Relaxed structures: amorphous Co76Mo12Y12

A learned potential made each cell by melting and quenching, and DFT then relaxed it at 0 K.

A cell of the glass, with its volume free (Co76Mo12Y12), relaxed in r2SCAN:
100
Lattice="11.0769 0 0 0 11.0769 0 0 0 11.0769" pbc="T T T"
Co 6.551 9.521 0.136
Co 10.256 0.192 0.242
Y 9.479 5.603 0.276
Co 4.041 9.697 0.283
Co 4.799 4.316 0.703
Co 5.127 7.542 0.69
Co 1.57 10.464 0.684
Co 3.157 5.989 0.905
Y 0.682 7.895 0.898
Co 5.599 0.428 0.967
Co 6.722 5.473 1.025
Mo 7.35 2.783 1.241
Co 7.381 7.642 1.395
Co 1.02 4.756 1.507
Y 1.07 1.877 1.709
Co 4.156 2.197 1.813
Co 9.437 1.414 2.126
Co 3.121 8.405 2.128
Co 10.664 10.074 2.144
Co 9.834 3.665 2.162
Co 3.685 10.985 2.224
Co 9.396 7.877 2.438
Co 5.384 9.227 2.448
Y 7.834 10.514 2.395
Co 3.038 4.033 2.534
Co 5.712 3.644 2.894
Co 2.094 6.305 2.947
Mo 7.938 5.275 3.147
Co 1.77 10.377 3.111
Mo 10.515 5.75 3.196
Y 4.941 6.18 3.224
Co 7.116 7.878 3.624
Co 7.931 2.806 3.798
Co 1.132 3.787 3.995
Co 2.519 1.681 4.052
Co 10.244 2.5 4.119
Mo 10.767 0.128 4.244
Y 5.448 1.114 4.184
Co 9.367 9.36 4.256
Y 0.813 8.242 4.465
Co 3.96 3.571 4.673
Co 2.801 5.538 4.943
Co 8.497 0.856 4.962
Mo 9.154 7.096 5.007
Co 6.328 4.147 5.104
Y 4.019 8.66 5.208
Co 0.555 5.646 5.38
Co 1.841 10.779 5.504
Co 6.827 6.385 5.56
Co 0.728 1.86 5.743
Y 7.218 9.468 5.743
Y 9.311 4.235 6.058
Co 3.289 1.458 6.167
Co 7.204 2.283 6.346
Co 4.94 3.053 6.746
Mo 4.506 5.642 6.746
Co 9.748 1.46 6.771
Co 2.011 6.722 6.834
Co 5.423 0.725 6.953
Co 10.728 6.93 7.066
Y 10.06 9.709 7.144
Y 2.036 3.669 7.228
Co 1.663 9.084 7.229
Co 3.423 10.565 7.38
Co 8.339 6.946 7.466
Co 6.066 7.379 7.594
Co 5.451 9.629 7.557
Co 1.205 0.569 7.737
Co 6.749 4.838 7.684
Co 7.636 0.368 7.75
Co 3.606 7.958 8.07
Co 8.414 2.661 8.48
Co 10.731 2.792 8.511
Co 6.166 2.161 8.58
Co 0.189 5.288 8.624
Co 3.542 1.509 8.681
Co 9.023 4.995 8.722
Co 2.827 5.774 8.775
Co 7.547 9.373 8.832
Co 4.515 3.849 8.932
Co 1.119 7.715 8.986
Co 9.84 0.646 9.074
Co 9.862 7.614 9.242
Co 2.644 10.016 9.463
Co 5.257 11.067 9.49
Co 5.199 8.651 9.587
Mo 5.03 6.057 9.696
Co 0.334 9.89 9.66
Co 1.13 1.306 9.916
Mo 7.321 7.071 9.894
Mo 7.008 4.008 10.134
Mo 7.611 0.708 10.409
Co 3.05 7.723 10.435
Co 1.426 5.71 10.489
Mo 2.797 3.478 10.635
Co 0.32 3.671 10.552
Co 5.173 2.234 10.666
Co 9.45 2.456 10.841
Mo 9.019 9.127 10.939
Co 3.273 0.861 10.972

A cell of the glass, with its volume free (Co76Mo12Y12), relaxed in r2SCAN:
100
Lattice="11.1016 0 0 0 11.1016 0 0 0 11.1016" pbc="T T T"
Co 8.509 3.744 0.066
Co 2.403 6.233 0.121
Co 8.98 10.606 0.082
Co 9.593 1.765 0.194
Co 2.328 3.882 0.548
Mo 4.727 5.52 0.532
Co 6.288 10.444 0.598
Co 3.757 10.226 0.716
Y 0.908 10.776 0.849
Co 6.374 3.552 0.916
Co 2.82 1.651 1.23
Co 5.178 1.332 1.261
Co 0.495 2.265 1.383
Co 7.576 1.319 1.485
Y 10.988 4.909 1.482
Co 9.426 7.41 1.582
Co 1.353 7.671 1.585
Mo 7.811 5.523 1.758
Co 3.73 7.579 1.899
Mo 6.505 7.633 1.916
Co 4.182 3.454 2.118
Co 9.902 0.694 2.255
Mo 7.954 10.037 2.423
Co 8.711 3.098 2.457
Co 10.359 9.264 2.515
Co 5.091 9.521 2.596
Co 3.586 0.182 2.826
Co 1.989 3.375 2.891
Co 5.137 5.297 2.96
Co 2.48 5.914 2.96
Co 6.065 0.485 3.24
Co 6.38 2.873 3.174
Co 1.425 1.063 3.324
Mo 0.052 6.934 3.524
Co 10.716 2.636 3.657
Y 2.155 9.257 3.748
Co 9.491 4.944 3.854
Co 4.066 2.081 3.994
Co 7.095 5.325 4.118
Mo 8.422 1.158 4.208
Co 10.788 10.861 4.171
Y 8.384 7.8 4.327
Co 0.722 4.698 4.479
Co 3.176 4.469 4.715
Y 4.944 7.505 4.671
Co 4.692 10.64 4.933
Co 10.842 8.594 5.007
Co 7.03 10.197 4.992
Co 1.694 2.631 5.124
Co 5.376 3.96 5.1
Mo 7.927 3.448 5.334
Co 2.625 0.509 5.386
Co 6.094 1.464 5.438
Co 11.08 1.221 5.933
Co 10.299 3.411 5.854
Co 9.27 10.448 6.025
Mo 9.911 5.936 6.108
Y 1.784 6.801 6.075
Co 3.878 2.48 6.283
Co 0.898 10.225 6.372
Co 3.237 9.615 6.537
Co 8.755 1.662 6.767
Co 5.588 9.345 6.834
Co 7.795 8.627 6.885
Y 6.677 5.806 7.01
Co 7.207 0.052 7.215
Co 4.036 4.8 7.204
Co 6.152 2.894 7.297
Mo 10.283 8.506 7.272
Co 4.077 7.565 7.391
Co 4.864 0.484 7.494
Y 1.374 3.672 7.619
Co 2.414 0.821 7.724
Co 1.636 8.905 8.161
Co 10.982 6.396 8.294
Y 9.099 3.971 8.445
Co 4.064 2.483 8.58
Co 8.664 7.075 8.622
Y 10.635 0.482 8.701
Co 6.378 8.023 8.684
Co 2.261 6.687 8.872
Co 4.034 9.314 8.91
Co 8.463 9.697 8.872
Co 4.565 6.408 9.219
Co 5.659 4.139 9.285
Co 6.147 10.199 9.299
Co 3.181 4.55 9.561
Co 2.208 10.617 9.616
Y 7.038 1.594 9.753
Co 0.724 5.122 9.945
Co 4.294 0.525 10.023
Co 2.124 1.941 10.019
Co 0.102 3.001 10.327
Y 10.899 8.252 10.339
Mo 6.962 5.93 10.381
Co 9.492 5.866 10.483
Co 2.6 8.479 10.679
Co 4.352 2.903 10.839
Mo 7.822 8.353 10.91
Mo 5.097 8.171 10.979

A cell of the glass, with its volume free (Co76Mo12Y12), relaxed in r2SCAN:
100
Lattice="11.1001 0 0 0 11.1001 0 0 0 11.1001" pbc="T T T"
Co 2.715 2.273 0.071
Co 3.764 5.622 0.128
Co 9.821 1.475 0.296
Co 10.986 5.193 0.26
Co 3.39 0.163 0.661
Co 1.697 6.671 0.698
Co 3.487 8.701 0.734
Co 5.602 10.167 0.819
Co 4.46 3.558 1.18
Mo 7.811 0.348 1.425
Co 0.846 1.488 1.522
Co 7.927 2.77 1.5
Co 8.701 4.993 1.513
Co 10.385 10.427 1.606
Co 10.403 3.43 1.749
Co 7.728 9.023 1.796
Y 10.03 7.479 1.888
Co 1.732 9.942 1.908
Co 5.031 5.823 1.978
Co 7.186 6.631 2.007
Y 2.052 4.224 2.074
Mo 5.384 1.5 2.192
Co 5.494 8.288 2.378
Co 6.388 4.093 2.719
Co 4.088 10.165 2.659
Mo 2.932 1.292 2.938
Mo 9.605 1.437 3.068
Y 2.857 7.375 3.097
Co 6.434 10.515 3.195
Co 0.634 0.153 3.545
Co 8.849 3.724 3.586
Co 0.405 8.922 3.616
Co 7.163 1.7 3.931
Co 0.604 2.556 3.928
Co 8.343 5.98 3.886
Mo 9.214 10.227 3.941
Co 4.255 4.9 4.064
Co 5.713 6.673 4.229
Mo 7.533 8.337 4.229
Co 4.842 2.687 4.343
Co 2.543 9.933 4.366
Y 11.013 5.307 4.526
Co 5.025 9.192 4.571
Co 4.638 0.403 4.816
Co 2.659 3.346 4.877
Co 9.934 7.839 4.901
Co 2.088 1.004 5.276
Co 2.539 5.59 5.489
Co 1.299 7.644 5.478
Co 6.909 10.532 5.476
Co 10.789 1.086 5.56
Y 6.995 4.325 5.618
Co 9.64 3.139 5.736
Co 8.502 1.177 5.827
Mo 0.363 9.916 5.923
Mo 3.603 7.998 5.974
Co 6.198 1.668 6.28
Co 6.198 7.907 6.32
Co 8.417 6.769 6.36
Co 1.018 2.843 6.469
Co 4.64 5.778 6.494
Co 3.112 10.413 6.632
Mo 8.801 9.358 6.7
Mo 3.751 1.983 6.902
Co 10.783 7.593 7.099
Mo 5.3 10.585 7.357
Co 2.788 4.274 7.459
Co 1.426 0.561 7.551
Co 2.139 6.586 7.68
Co 5.44 3.907 7.838
Co 7.633 0.264 7.853
Co 1.92 8.947 7.927
Co 7.736 2.782 7.989
Y 10.825 4.82 8.048
Co 6.406 6.306 7.991
Co 4.454 7.941 8.127
Co 10.667 9.796 8.207
Y 10.103 1.508 8.341
Co 6.817 8.887 8.336
Co 8.144 4.968 8.501
Co 8.715 7.382 8.577
Co 5.753 1.737 8.653
Co 1.752 2.578 8.813
Co 4.158 5.693 8.89
Co 3.485 0.914 9.1
Co 3.935 3.344 9.536
Mo 4.148 9.816 9.652
Y 0.248 7.565 9.783
Co 1.948 4.9 9.906
Co 2.984 7.514 9.902
Co 6.415 10.751 9.884
Co 7.756 1.64 10.149
Y 8.846 9.77 10.223
Y 1.124 10.87 10.322
Co 9.234 3.644 10.483
Co 8.817 6.126 10.534
Y 6.445 4.21 10.577
Co 0.471 2.977 10.694
Y 6.042 7.562 10.667
Co 5.147 1.473 10.857

A cell of the glass, with its volume free (Co76Mo12Y12), relaxed in r2SCAN:
100
Lattice="11.0854 0 0 0 11.0854 0 0 0 11.0854" pbc="T T T"
Co 1.24 2.582 0.13
Y 5.366 0.378 0.238
Co 7.416 2.428 0.248
Co 9.925 2.431 0.162
Co 3.493 7.103 0.225
Co 8.209 8.916 0.305
Y 10.694 7.576 0.439
Co 10.915 4.606 0.582
Co 10.169 10.464 0.875
Co 8.131 6.683 1.092
Y 2.247 9.586 1.113
Co 6.565 4.81 1.191
Co 0.734 0.864 1.535
Co 4.912 3.114 1.514
Co 1.826 6.36 1.529
Co 3.011 1.538 1.716
Co 8.785 4.059 1.666
Mo 2.118 3.956 1.924
Co 4.273 5.473 1.904
Co 9.144 1.474 2.017
Mo 6.146 7.403 2.445
Co 4.819 9.527 2.361
Co 7.063 2.359 2.539
Co 10.94 2.967 2.539
Y 7.556 10.286 2.621
Co 10.728 9.169 2.837
Co 3.564 7.663 2.852
Co 8.775 7.934 2.863
Y 10.607 5.837 3.244
Co 7.823 5.677 3.321
Co 6.003 4.214 3.471
Co 1.289 7.847 3.489
Mo 10.682 0.276 3.644
Co 1.658 1.871 3.601
Co 2.466 5.806 3.78
Y 4.887 1.279 3.873
Co 3.657 3.805 3.876
Mo 8.895 3.46 4.071
Co 4.843 6.157 4.265
Y 2.576 10.153 4.34
Co 8.492 1.113 4.367
Co 5.025 8.84 4.62
Co 1.083 4.126 4.669
Mo 7.152 7.645 4.833
Co 9.143 9.299 4.754
Co 10.778 2.263 5.163
Co 6.89 2.682 5.157
Co 2.953 7.537 5.372
Co 7.286 5.186 5.538
Co 0.296 8.816 5.541
Co 9.517 7.095 5.592
Co 0.837 6.452 5.76
Co 0.961 0.349 5.857
Mo 5.158 4.191 6.02
Co 9.802 11.082 6
Co 3.1 5.339 6.052
Y 6.846 10.635 6.179
Y 2.58 2.522 6.294
Co 4.146 0.172 6.524
Co 5.251 6.807 6.455
Co 8.548 1.988 6.652
Y 9.924 4.486 6.854
Co 5.536 1.989 7.017
Mo 4.114 8.92 7.102
Co 8.881 8.897 7.192
Co 7.926 6.537 7.329
Co 1.807 8.186 7.466
Co 11.061 1.737 7.587
Co 0.06 9.988 7.616
Co 7.185 3.593 7.676
Co 6.521 8.31 7.773
Co 10.626 7.46 7.865
Mo 1.603 5.291 7.956
Mo 2.307 10.905 8.074
Mo 9.058 0.199 8.301
Co 5.916 5.484 8.25
Co 3.923 4.046 8.436
Co 3.798 6.543 8.58
Co 5.12 10.422 8.745
Co 4.198 1.56 8.795
Co 6.792 1.206 8.872
Co 1.928 2.535 8.968
Co 8.849 2.455 9.096
Co 7.345 9.846 9.279
Co 10.986 3.536 9.407
Co 8.58 7.545 9.351
Co 10.818 5.834 9.456
Co 3.376 9.005 9.588
Co 9.807 9.446 9.647
Co 5.851 3.198 9.713
Co 1.753 7.269 9.682
Co 1.032 9.466 9.698
Mo 0.057 0.697 9.848
Y 8.277 4.918 10.029
Co 2.549 0.638 10.397
Mo 2.125 4.922 10.431
Y 5.91 7.724 10.429
Co 4.769 5.093 10.632
Co 3.611 2.879 10.731
Co 8.436 0.403 10.777
